Relaxed structures: P42/nmc Nb4O5(201) on F-43m BeS(111)B

1 cell of Nb4O5(201) on 8 of BeS(111)B, with [010] along [10-1]; the film is strained by +3.5% and +2.1% in the plane and −2.1% along its normal. The learned potential PET-MAD placed the film on the substrate, for up to three pairs of terminations. DFT then relaxed up to 6 Å on each side of the interface, with the rest of the substrate held and the rest of the film rigid, and the same atoms of each slab alone.

The interface (64 Be, 40 Nb, 50 O and 64 S atoms), relaxed in r2SCAN+rVV10:
218
Lattice="6.8798 0 0 0 11.9161 0 0 0 48" pbc="T T F"
Be 1.72 1.104 6.939
Be 0.097 3.919 6.938
Be 3.347 3.92 6.939
Be 5.16 7.062 6.939
Be 3.537 9.877 6.938
Be 6.787 9.878 6.939
S 3.503 1.951 7.023
S 6.819 1.952 7.024
S 1.722 5.04 7.024
S 5.163 4.966 7.044
S 0.063 7.909 7.023
S 3.379 7.91 7.024
S 1.723 10.924 7.044
S 5.162 10.998 7.024
Be 3.446 1.982 9.125
Be 6.879 1.982 9.126
Be 1.723 4.965 9.125
Be 0.006 7.94 9.125
Be 3.439 7.94 9.126
Be 5.163 10.923 9.125
Be 5.162 4.963 9.214
Be 1.722 10.921 9.214
S 3.446 0 9.859
S 6.879 0.001 9.859
S 1.723 2.977 9.865
S 5.162 2.973 9.86
S 0.006 5.958 9.859
S 3.439 5.959 9.859
S 1.722 8.931 9.86
S 5.163 8.935 9.865
Be 0 0 11.958
Be 3.44 0 11.958
Be 1.72 2.979 11.958
Be 5.16 2.979 11.958
Be 0 5.958 11.958
Be 3.44 5.958 11.958
Be 1.72 8.937 11.958
Be 5.16 8.937 11.958
S 1.72 0.993 12.66
S 5.16 0.993 12.66
S 0 3.972 12.66
S 3.44 3.972 12.66
S 1.72 6.951 12.66
S 5.16 6.951 12.66
S 0 9.93 12.66
S 3.44 9.93 12.66
Be 1.72 0.993 14.767
Be 5.16 0.993 14.767
Be 0 3.972 14.767
Be 3.44 3.972 14.767
Be 1.72 6.951 14.767
Be 5.16 6.951 14.767
Be 0 9.93 14.767
Be 3.44 9.93 14.767
S 0 1.986 15.469
S 3.44 1.986 15.469
S 1.72 4.965 15.469
S 5.16 4.965 15.469
S 0 7.944 15.469
S 3.44 7.944 15.469
S 1.72 10.923 15.469
S 5.16 10.923 15.469
Be 0 1.986 17.576
Be 3.44 1.986 17.576
Be 1.72 4.965 17.576
Be 5.16 4.965 17.576
Be 0 7.944 17.576
Be 3.44 7.944 17.576
Be 1.72 10.923 17.576
Be 5.16 10.923 17.576
S 0 0 18.278
S 3.44 0 18.278
S 1.72 2.979 18.278
S 5.16 2.979 18.278
S 0 5.958 18.278
S 3.44 5.958 18.278
S 1.72 8.937 18.278
S 5.16 8.937 18.278
Be 0 0 20.384
Be 3.44 0 20.384
Be 1.72 2.979 20.384
Be 5.16 2.979 20.384
Be 0 5.958 20.384
Be 3.44 5.958 20.384
Be 1.72 8.937 20.384
Be 5.16 8.937 20.384
S 1.72 0.993 21.086
S 5.16 0.993 21.086
S 0 3.972 21.086
S 3.44 3.972 21.086
S 1.72 6.951 21.086
S 5.16 6.951 21.086
S 0 9.93 21.086
S 3.44 9.93 21.086
Be 1.715 0.99 23.188
Be 5.166 0.98 23.163
Be 3.453 3.984 23.19
Be 6.865 3.976 23.192
Be 5.16 6.941 23.204
Be 1.714 6.983 23.176
Be 3.442 9.931 23.204
Be 6.879 9.932 23.204
S 1.717 5.016 23.822
S 3.462 1.97 23.855
S 6.859 1.972 23.859
S 5.16 4.968 23.946
S 3.441 7.942 23.904
S 6.87 7.953 23.946
S 1.719 10.926 23.931
S 5.163 10.925 23.896
Be 3.475 2.052 25.939
Be 1.72 5.083 25.877
Be 6.851 1.958 25.965
Be 3.441 7.868 26.002
Be 1.657 10.973 26.04
Be 5.217 10.966 25.99
Be 5.159 4.997 26.096
Be 6.851 7.876 26.063
S 1.717 3.008 26.364
S 5.168 2.951 26.736
S 3.476 0.001 26.778
S 6.864 0.025 26.797
S 0.005 5.97 26.845
S 3.43 5.962 26.827
S 1.742 8.905 26.77
S 5.111 8.977 26.791
Be 3.388 9.967 27.617
Be 1.737 4.096 28.048
O 0.41 3.775 28.834
O 3.058 3.786 28.842
O 3.22 10.004 29.127
O 1.757 0.758 29.301
Nb 5.18 2.82 29.288
O 0.283 9.979 29.274
Nb 6.657 0.004 29.508
Nb 3.781 0.125 29.518
Nb 1.678 8.528 29.679
Nb 0.411 5.641 29.765
Nb 3.056 5.658 29.76
Nb 5.207 9.236 29.752
O 3.643 7.677 29.936
O 6.66 7.648 29.969
Nb 1.744 2.684 30.063
O 5.144 4.659 30.202
O 3.784 2.015 30.519
O 6.613 1.978 30.458
O 1.733 8.707 31.545
O 0.231 11.622 31.492
O 3.248 11.628 31.474
O 0.223 5.905 31.824
O 3.233 5.91 31.82
Nb 5.172 10.711 31.926
Nb 1.727 4.422 32.191
Nb 3.831 7.896 32.156
Nb 6.497 7.89 32.17
Nb 0.308 1.617 32.446
Nb 5.168 5.101 32.435
Nb 3.162 1.618 32.459
Nb 1.737 10.77 32.659
O 3.676 3.635 32.764
O 6.656 3.627 32.755
O 5.173 0.892 32.902
O 3.663 9.823 33.114
O 6.675 9.825 33.121
O 0.248 7.566 34.137
O 3.209 7.567 34.135
O 1.729 4.685 34.333
O 0.249 1.872 34.527
O 3.213 1.87 34.526
Nb 5.169 6.71 34.645
Nb 3.777 3.889 34.844
Nb 6.558 3.886 34.844
Nb 1.729 0.377 34.85
Nb 5.17 1.078 35.093
Nb 0.335 9.483 35.099
Nb 3.12 9.487 35.098
Nb 1.729 6.666 35.298
O 3.687 11.501 35.417
O 6.649 11.502 35.416
O 5.17 8.686 35.61
O 3.689 5.807 35.807
O 6.648 5.806 35.807
O 0.213 3.539 36.831
O 3.242 3.54 36.832
O 1.726 0.62 37.004
O 0.229 9.741 37.204
O 3.226 9.742 37.201
Nb 5.169 2.622 37.259
Nb 1.729 8.267 37.455
Nb 3.774 11.732 37.529
Nb 6.562 11.727 37.531
Nb 0.396 5.463 37.762
Nb 3.061 5.463 37.762
Nb 5.168 8.935 37.791
Nb 1.727 2.638 37.972
O 3.655 7.437 38.039
O 6.68 7.437 38.04
O 5.171 4.641 38.391
O 3.658 1.735 38.465
O 6.674 1.733 38.471
O 0.279 11.35 39.498
O 3.172 11.356 39.498
O 1.73 8.59 39.616
O 0.232 5.695 39.939
O 3.225 5.692 39.935
Nb 3.854 7.784 40.073
Nb 6.484 7.78 40.075
Nb 5.166 10.506 40.061
Nb 1.728 4.075 40.179
Nb 5.17 4.851 40.26
Nb 0.231 1.5 40.38
Nb 3.226 1.503 40.382
Nb 1.728 10.35 40.577
O 5.169 0.767 40.815
O 3.699 3.401 40.844
O 6.636 3.402 40.836
O 3.541 9.525 41.148
O 6.797 9.522 41.145

The strained slab of P42/nmc Nb4O5(201) alone (40 Nb and 50 O atoms), relaxed in r2SCAN+rVV10:
90
Lattice="6.8798 0 0 0 11.9161 0 0 0 25.6" pbc="T T F"
O 0.235 3.893 6.635
O 3.208 3.893 6.635
O 5.161 5.367 6.696
O 1.722 0.811 6.969
O 0.265 10.073 6.98
O 3.178 10.074 6.98
Nb 3.674 0.065 7.42
Nb 6.648 0.065 7.42
Nb 5.161 3.402 7.35
Nb 1.721 8.687 7.564
Nb 5.162 9.318 7.571
Nb 1.721 2.975 7.704
Nb 0.02 5.607 7.728
Nb 3.423 5.607 7.728
O 3.639 7.737 7.786
O 6.684 7.737 7.786
O 3.74 2.053 8.26
O 6.583 2.053 8.26
O 0.219 11.647 9.302
O 3.224 11.647 9.302
O 1.721 8.7 9.408
O 0.283 5.953 9.689
O 3.159 5.953 9.689
Nb 5.162 10.766 9.768
Nb 1.721 4.407 9.99
Nb 3.841 7.914 9.991
Nb 6.482 7.913 9.991
Nb 0.327 1.676 10.218
Nb 3.117 1.676 10.218
Nb 5.161 5.085 10.203
Nb 1.721 10.787 10.509
O 3.665 3.646 10.572
O 6.657 3.646 10.572
O 5.162 0.856 10.729
O 3.655 9.844 10.929
O 6.668 9.843 10.93
O 0.24 7.582 11.947
O 3.202 7.584 11.946
O 1.721 4.702 12.144
O 0.242 1.889 12.337
O 3.205 1.887 12.336
Nb 5.161 6.727 12.456
Nb 1.721 0.393 12.661
Nb 3.769 3.905 12.655
Nb 6.551 3.903 12.654
Nb 5.162 1.095 12.904
Nb 0.328 9.499 12.91
Nb 3.112 9.503 12.909
Nb 1.722 6.683 13.109
O 3.679 11.517 13.227
O 6.642 11.518 13.226
O 5.162 8.703 13.42
O 3.681 5.823 13.618
O 6.641 5.822 13.617
O 0.205 3.556 14.642
O 3.235 3.557 14.643
O 1.719 0.637 14.815
O 0.222 9.758 15.015
O 3.219 9.759 15.012
Nb 5.161 2.638 15.07
Nb 1.721 8.284 15.266
Nb 3.767 11.749 15.34
Nb 6.554 11.744 15.341
Nb 0.388 5.479 15.573
Nb 3.053 5.479 15.572
Nb 5.16 8.951 15.601
Nb 1.72 2.654 15.783
O 3.647 7.454 15.85
O 6.673 7.453 15.851
O 5.163 4.657 16.202
O 6.667 1.749 16.281
O 3.65 1.752 16.276
O 0.271 11.367 17.309
O 3.165 11.373 17.308
O 1.722 8.607 17.427
O 0.225 5.712 17.749
O 3.217 5.708 17.746
Nb 3.846 7.801 17.883
Nb 6.476 7.796 17.886
Nb 5.158 10.523 17.872
Nb 1.721 4.091 17.99
Nb 5.162 4.868 18.071
Nb 0.223 1.517 18.191
Nb 3.219 1.519 18.192
Nb 1.72 10.366 18.387
O 5.162 0.783 18.625
O 6.629 3.419 18.647
O 3.691 3.418 18.654
O 3.533 9.541 18.958
O 6.789 9.539 18.956

The interface (64 Be, 40 Nb, 50 O and 64 S atoms), relaxed in r2SCAN+rVV10:
218
Lattice="6.8798 0 0 0 11.9161 0 0 0 50.4" pbc="T T F"
S 3.459 2.033 6.779
S 0.019 7.991 6.779
Be 3.447 1.997 8.653
Be 0.007 7.955 8.653
Be 0.004 2.036 9.38
Be 1.678 4.935 9.379
Be 5.21 4.938 9.381
Be 3.444 7.994 9.38
Be 1.77 10.896 9.381
Be 5.118 10.893 9.379
S 3.444 5.955 9.594
S 0.004 11.913 9.594
S 3.445 0.038 9.651
S 1.755 2.959 9.664
S 5.135 2.96 9.663
S 0.005 5.996 9.651
S 1.695 8.918 9.663
S 5.195 8.917 9.664
Be 1.723 2.978 11.814
Be 5.165 2.978 11.813
Be 0.004 5.957 11.808
Be 3.443 5.956 11.832
Be 1.726 8.936 11.813
Be 5.163 8.935 11.814
Be 0.003 11.914 11.832
Be 3.444 11.915 11.808
S 1.722 0.99 12.471
S 5.165 0.99 12.471
S 0.005 3.972 12.482
S 3.444 3.972 12.472
S 1.725 6.949 12.471
S 5.162 6.948 12.471
S 0.005 9.93 12.472
S 3.445 9.93 12.482
Be 1.72 0.993 14.597
Be 5.16 0.993 14.597
Be 0 3.972 14.597
Be 3.44 3.972 14.597
Be 1.72 6.951 14.597
Be 5.16 6.951 14.597
Be 0 9.93 14.597
Be 3.44 9.93 14.597
S 0 1.986 15.299
S 3.44 1.986 15.299
S 1.72 4.965 15.299
S 5.16 4.965 15.299
S 0 7.944 15.299
S 3.44 7.944 15.299
S 1.72 10.923 15.299
S 5.16 10.923 15.299
Be 0 1.986 17.406
Be 3.44 1.986 17.406
Be 1.72 4.965 17.406
Be 5.16 4.965 17.406
Be 0 7.944 17.406
Be 3.44 7.944 17.406
Be 1.72 10.923 17.406
Be 5.16 10.923 17.406
S 0 0 18.108
S 3.44 0 18.108
S 1.72 2.979 18.108
S 5.16 2.979 18.108
S 0 5.958 18.108
S 3.44 5.958 18.108
S 1.72 8.937 18.108
S 5.16 8.937 18.108
Be 0 0 20.214
Be 3.44 0 20.214
Be 1.72 2.979 20.214
Be 5.16 2.979 20.214
Be 0 5.958 20.214
Be 3.44 5.958 20.214
Be 1.72 8.937 20.214
Be 5.16 8.937 20.214
S 1.72 0.993 20.917
S 5.16 0.993 20.917
S 0 3.972 20.917
S 3.44 3.972 20.917
S 1.72 6.951 20.917
S 5.16 6.951 20.917
S 0 9.93 20.917
S 3.44 9.93 20.917
Be 1.72 0.993 23.023
Be 5.16 0.993 23.023
Be 0 3.972 23.023
Be 3.44 3.972 23.023
Be 1.72 6.951 23.023
Be 5.16 6.951 23.023
Be 0 9.93 23.023
Be 3.44 9.93 23.023
S 0 1.986 23.725
S 3.44 1.986 23.725
S 1.72 4.965 23.725
S 5.16 4.965 23.725
S 0 7.944 23.725
S 3.44 7.944 23.725
S 1.72 10.923 23.725
S 5.16 10.923 23.725
Be 0.001 1.969 25.836
Be 3.44 1.976 25.829
Be 1.733 4.984 25.833
Be 5.146 4.983 25.833
Be 0.001 7.948 25.842
Be 3.44 7.936 25.83
Be 1.716 10.928 25.85
Be 5.165 10.926 25.85
S 1.712 2.987 26.531
S 5.169 2.985 26.531
S -0.001 5.942 26.476
S 1.736 8.946 26.488
S 5.144 8.944 26.489
S 0 0.009 26.553
S 3.441 -0.001 26.597
S 3.44 5.96 26.551
Be -0.001 6.605 28.416
Be 1.153 8.57 28.418
Be 5.727 8.569 28.418
Be 2.084 2.774 28.529
Be 4.797 2.773 28.529
Be 3.441 0.453 28.633
Be 0.001 0.051 28.664
Be 3.439 5.968 28.676
S 0 9.969 29.323
S 3.44 3.966 29.403
S 1.736 6.902 29.398
S 5.142 6.902 29.399
S 1.679 1.052 29.478
S 5.202 1.052 29.478
O 1.969 10.744 31.304
O 4.911 10.744 31.303
O 1.947 5.048 31.784
O 4.933 5.048 31.784
O 3.44 7.794 31.773
Nb 0 10.035 31.821
Nb 1.438 6.951 32.001
Nb 5.443 6.951 32.001
Nb 3.44 3.602 32.137
Nb 2.151 0.701 32.209
Nb 4.729 0.701 32.209
Nb 0 4.307 32.251
Nb 3.44 9.758 32.318
O 1.524 2.712 32.423
O 5.355 2.712 32.423
O 0 11.671 32.774
O 1.362 8.942 32.881
O 5.518 8.942 32.881
O 3.44 3.766 34.028
O 1.931 6.683 33.955
O 4.949 6.683 33.955
O 1.936 0.961 34.289
O 4.943 0.961 34.289
Nb 0 5.758 34.429
Nb 1.347 2.938 34.619
Nb 5.532 2.938 34.62
Nb 3.44 11.372 34.628
Nb 0 0.172 34.929
Nb 2.024 8.608 34.87
Nb 4.857 8.609 34.869
Nb 3.44 5.826 35.118
O 1.488 10.603 35.201
O 5.391 10.604 35.202
O 0.001 7.852 35.365
O 1.513 4.872 35.581
O 5.367 4.873 35.581
O 1.959 2.622 36.589
O 4.92 2.624 36.588
O 3.44 11.658 36.786
O 1.96 8.845 36.979
O 4.924 8.843 36.978
Nb 0 1.767 37.098
Nb 3.44 7.349 37.303
Nb 1.389 10.859 37.296
Nb 5.488 10.861 37.297
Nb 0.001 8.051 37.546
Nb 2.046 4.539 37.551
Nb 4.831 4.543 37.551
Nb 3.44 1.722 37.751
O 1.48 6.558 37.868
O 5.397 6.557 37.869
O 0.001 3.743 38.062
O 1.48 0.862 38.259
O 5.4 0.863 38.259
O 1.924 10.512 39.284
O 4.953 10.513 39.284
O 3.437 7.593 39.456
O 1.94 4.798 39.656
O 4.937 4.799 39.654
Nb 0 9.594 39.711
Nb 3.44 3.323 39.908
Nb 1.393 6.784 39.983
Nb 5.485 6.789 39.982
Nb 2.107 0.519 40.215
Nb 4.771 0.519 40.214
Nb 6.879 3.991 40.243
Nb 3.438 9.61 40.425
O 1.512 2.493 40.493
O 5.365 2.493 40.492
O 0.002 11.614 40.844
O 1.505 8.705 40.923
O 5.369 8.708 40.917
O 1.99 6.407 41.951
O 4.883 6.413 41.95
O 3.441 3.646 42.069
O 4.936 0.748 42.388
O 1.943 0.752 42.391
Nb 1.315 2.836 42.528
Nb 5.564 2.841 42.525
Nb 6.877 5.563 42.514
Nb 3.439 11.047 42.632
Nb 0.001 11.824 42.713
Nb 1.942 8.473 42.833
Nb 4.937 8.475 42.834
Nb 3.439 5.406 43.029
O 0.001 7.739 43.267
O 1.467 10.375 43.289
O 5.41 10.374 43.296
O 1.628 4.578 43.598
O 5.252 4.581 43.6
